Relaxed structures from a DFT study of these cases:
- an O vacancy with 2 La in place of 2 Hf beside it near the interface of amorphous HfO2 on amorphous In2O3
- an O vacancy near the interface of amorphous HfO2 on amorphous In2O3

They can include metastable forms and reference structures, such as a clean host or a free molecule. Learned potentials proposed many of the starting structures, and made any amorphous part.

A periodic cell (Hf38In52La2O157, charge +1, net moment 1 μB), relaxed in HSE06:
249
Lattice="11 0 0 0 11 0 0 0 26.2338" pbc="T T T"
O 10.848 9.523 0.025
Hf 7.695 8.155 0.229
O 9.509 7.159 0.262
O 5.795 9.457 0.289
O 0.001 4.59 0.444
Hf 5.624 5.501 0.381
In 1.819 5.703 0.538
O 3.919 6.447 0.528
In 9.811 0.251 0.638
O 1.048 0.863 0.579
O 7.724 0.891 0.757
O 2.723 3.686 0.993
O 2.74 9.717 1.1
In 5.734 0.339 1.41
In 0.775 2.919 1.421
In 4.217 8.314 1.356
O 3.796 1.288 1.609
O 6.582 7.106 1.646
O 8.649 9.334 1.681
O 9.92 1.973 1.917
In 10.732 8.309 1.89
In 7.95 2.837 2.054
O 5.606 4.588 2.142
O 1.51 7.207 2.063
In 2.122 0.159 2.457
O 6.135 2 2.665
In 4.232 3.056 2.713
O 1.044 4.719 2.923
O 8.331 4.69 2.975
O 0.234 10.133 3.054
O 5.657 10.18 3.237
O 1.374 1.94 3.288
O 4.214 7.556 3.322
In 7.472 9.147 3.333
In 6.625 5.867 3.446
In 10.194 5.295 3.605
O 10.056 7.402 3.72
In 2.389 6.412 3.753
In 10.318 1.441 3.935
O 8.287 1.998 4.125
O 3.538 4.474 4.179
O 7.192 7.53 4.485
O 2.691 10.528 4.49
In 6.378 0.916 4.571
O 4.388 1.96 4.655
In 1.634 3.571 4.657
O 10.493 3.4 4.826
In 4.234 9.011 4.825
O 7.928 10.405 4.903
In 0.821 9.525 4.992
O 2.264 7.999 5.262
O 6.46 4.931 5.404
In 8.327 3.525 5.564
O 9.247 5.437 5.639
O 1.337 5.549 5.554
In 8.986 7.461 5.622
O 10.76 0.423 5.666
In 4.845 3.646 5.817
In 3.249 0.808 6.112
O 5.117 10.609 6.137
O 6.724 2.317 6.257
O 1.885 2.487 6.42
O 10.393 8.831 6.415
O 4.656 7.836 6.587
In 9.055 10.495 6.593
In 10.81 4.857 6.929
In 2.666 6.656 6.945
In 6.041 6.26 7.109
O 4.21 5.125 7.215
O 7.605 7.771 7.166
O 9.688 3.039 7.434
In 0.399 1.508 7.504
O 4.256 2.247 7.461
O 1.951 10.812 7.59
In 5.778 9.254 7.801
In 6.034 1.264 7.893
O 7.475 10.685 7.988
O 1.581 4.911 8.107
O 10.077 6.297 8.263
O 10.22 10.998 8.329
In 2.986 3.514 8.489
O 1.715 7.588 8.516
In 0.462 9.199 8.54
O 7.28 5.036 8.583
In 8.3 7.062 9.047
O 4.797 10.818 9.002
O 5.947 7.578 9.051
O 1.577 2.041 9.332
In 8.776 3.485 9.315
In 2.763 0.22 9.562
In 0.71 5.991 9.642
O 9.636 8.709 9.592
O 6.614 2.209 9.667
In 8.755 10.721 9.847
O 10.477 4.325 10.046
O 4.071 4.029 10.137
In 6.058 4.3 10.141
O 1.468 9.853 10.421
O 9.373 1.734 10.521
O 6.875 9.994 10.716
In 5.704 0.705 10.918
In 0.436 2.811 11.017
In 5.649 7.748 11.059
O 7.851 4.101 11.239
O 7.903 7.206 11.156
O 3.732 0.905 11.323
O 3.572 7.263 11.305
O 0.512 7.034 11.408
O 1.681 4.607 11.473
O 5.722 5.705 11.695
In 9.747 8.115 11.707
O 9.317 10.201 11.839
In 3.629 5.211 11.892
In 2.034 8.477 11.889
In 8.387 2.432 12.329
O 1.1 1.571 12.604
O 6.838 0.965 12.741
O 10.244 3.526 12.846
In 7.607 5.672 12.778
In 7.409 9.926 12.783
In 0.233 5.346 12.871
In 3.134 1.977 12.978
O 5.798 8.635 12.952
O 4.367 3.55 13.129
In 10.738 10.954 13.13
O 9.479 6.583 13.275
O 0.288 8.953 13.251
O 3.15 8.906 13.637
O 9.399 1.389 13.882
O 7.129 3.859 13.978
O 3.845 5.92 14.096
O 8.697 9.053 14.249
O 1.495 4 14.251
O 6.368 6.306 14.492
Hf 4.691 7.796 14.474
O 3.744 0.848 14.579
Hf 0.165 2.6 14.62
O 0.74 6.467 14.59
Hf 5.237 4.373 14.783
Hf 10.315 7.86 14.92
In 2.296 10.253 14.891
O 0.715 0.531 14.966
La 7.923 2.317 15.522
Hf 2.304 5.59 15.524
O 9.821 3.756 15.695
O 5.975 8.493 15.826
O 1.03 8.742 15.868
O 3.47 3.978 16
O 9.026 6.494 16.117
O 5.692 2.693 16.186
O 3.232 7.34 16.182
La 8.127 10.13 16.21
Hf 4.589 0.796 16.409
Hf 7.039 6.924 16.468
O 9.49 0.927 16.555
O 0.994 2.492 16.594
O 3.542 9.995 16.555
O 5.655 5.408 16.666
O 10.065 9.012 16.679
O 6.202 0.002 17.276
Hf 9.362 4.814 17.304
O 1.591 5.221 17.374
Hf 0.165 0.963 17.571
O 8.002 3.388 17.587
Hf 2.331 8.562 17.578
Hf 2.481 3.354 17.735
O 3.421 1.394 17.773
O 7.756 8.429 17.768
Hf 6.187 4.102 18.035
O 1.322 10.401 18.089
O 7.538 5.77 18.247
O 0.596 7.607 18.268
O 4.349 3.562 18.606
O 10.557 4.566 18.841
Hf 9.857 8.699 18.797
O 8.477 10.472 18.787
Hf 6.531 9.872 19.015
O 10.04 1.683 19.128
O 1.438 1.855 19.091
O 3.189 9.227 19.333
Hf 1.119 5.965 19.435
O 3.033 6.61 19.36
O 5.814 8.063 19.447
Hf 2.837 0.279 19.493
O 2.11 4.097 19.701
O 4.973 10.981 19.803
O 9.068 7.27 19.897
O 6.103 4.553 20.094
Hf 0.165 3.069 20.233
Hf 7.123 6.524 20.211
O 10.411 9.93 20.298
Hf 8.915 0.65 20.459
Hf 3.999 7.771 20.548
O 7.196 1.874 20.626
Hf 4.077 3.726 20.585
O 0.488 7.461 20.779
O 3.586 1.786 20.877
O 7.148 10.311 21.011
O 0.22 4.981 21.264
O 8.379 5.225 21.281
O 1.846 10.847 21.272
O 9.538 2.56 21.412
Hf 5.619 0.847 21.545
O 5.453 6.708 21.479
Hf 0.78 9.173 21.774
Hf 7.432 3.565 21.852
Hf 9.857 6.592 21.894
O 3.179 4.816 22
O 7.776 7.657 22.003
O 1.053 2.555 22.056
O 2.751 8.142 22.067
O 5.362 2.908 22.153
O 9.295 0.177 22.403
O 9.976 8.574 22.688
O 4.236 10.972 22.718
Hf 2.457 1.142 22.86
Hf 8.011 9.613 22.895
Hf 1.288 4.503 23.076
O 6.416 4.849 23.198
Hf 10.202 1.844 23.33
O 0.623 6.507 23.277
Hf 6.442 6.863 23.375
O 6.755 0.367 23.51
O 8.168 2.825 23.542
O 6.122 8.893 23.614
Hf 4.412 4.474 23.657
O 2.986 2.895 23.841
O 1.121 9.09 23.847
O 0.797 0.66 23.863
O 9.196 6.303 23.921
O 4.519 6.513 23.934
Hf 2.591 7.378 24.022
O 10.73 3.706 24.058
O 2.494 5.284 24.542
Hf 5.003 10.35 24.528
Hf 10.457 7.904 24.711
O 8.537 9.034 24.804
O 3.137 0.496 24.868
O 3.493 8.979 24.926
O 9.337 1.161 25.048
Hf 7.422 1.819 25.127
In 9.405 4.808 25.39
O 6.848 6.604 25.399
O 5.007 3.918 25.519
O 5.49 1.137 25.61
O 1.27 7.411 25.633
Hf 1.742 10.174 25.558
In 3.579 2.281 25.897
O 7.848 3.63 26.218
